Relaxed crystal structures

RuP (Pnma), relaxed in PBE:
{"group": "Pnma", "cell": {"a": 5.548, "b": 3.162, "c": 6.195}, "sites": [["Ru", "4c", -0.0081, 0.25, 0.2062], ["P", "4c", 0.1907, 0.25, 0.5643]]}

Gd4RuP3 (Pm-3m), relaxed in r2SCAN:
{"group": "Pm-3m", "cell": {"a": 5.715}, "sites": [["Ru", "1a", 0, 0, 0], ["P", "3c", 0, 0.5, 0.5], ["Gd", "3d", 0.5, 0, 0], ["Gd", "1b", 0.5, 0.5, 0.5]]}

GdRuP (P4/nmm), relaxed in r2SCAN:
{"group": "P4/nmm", "origin": 2, "cell": {"a": 4.007, "c": 6.909}, "sites": [["Ru", "2a", 0.75, 0.25, 0], ["P", "2c", 0.25, 0.25, 0.1852], ["Gd", "2c", 0.25, 0.25, 0.6667]]}

Gd5Ru2P5 (I4/mmm), relaxed in r2SCAN:
{"group": "I4/mmm", "cell": {"a": 4.024, "c": 31.897}, "sites": [["Gd", "2a", 0, 0, 0], ["Gd", "4e", 0, 0, 0.4131], ["Gd", "4e", 0, 0, 0.1788], ["Ru", "4d", 0, 0.5, 0.25], ["P", "2b", 0, 0, 0.5], ["P", "4e", 0, 0, 0.0909], ["P", "4e", 0, 0, 0.2898]]}

Gd5P7 (C2/m), relaxed in r2SCAN:
{"group": "I2/m", "cell": {"a": 4.053, "b": 4.194, "c": 31.554, "beta": 84.54}, "sites": [["Gd", "2a", 0, 0, 0], ["Gd", "4i", 0.0678, 0, 0.4107], ["Gd", "4i", -0.0969, 0, 0.1841], ["P", "4i", 0.3361, 0, 0.2566], ["P", "2c", 0.5, 0.5, 0], ["P", "4i", -0.0664, 0, 0.0919], ["P", "4i", 0.0841, 0, 0.3216]]}
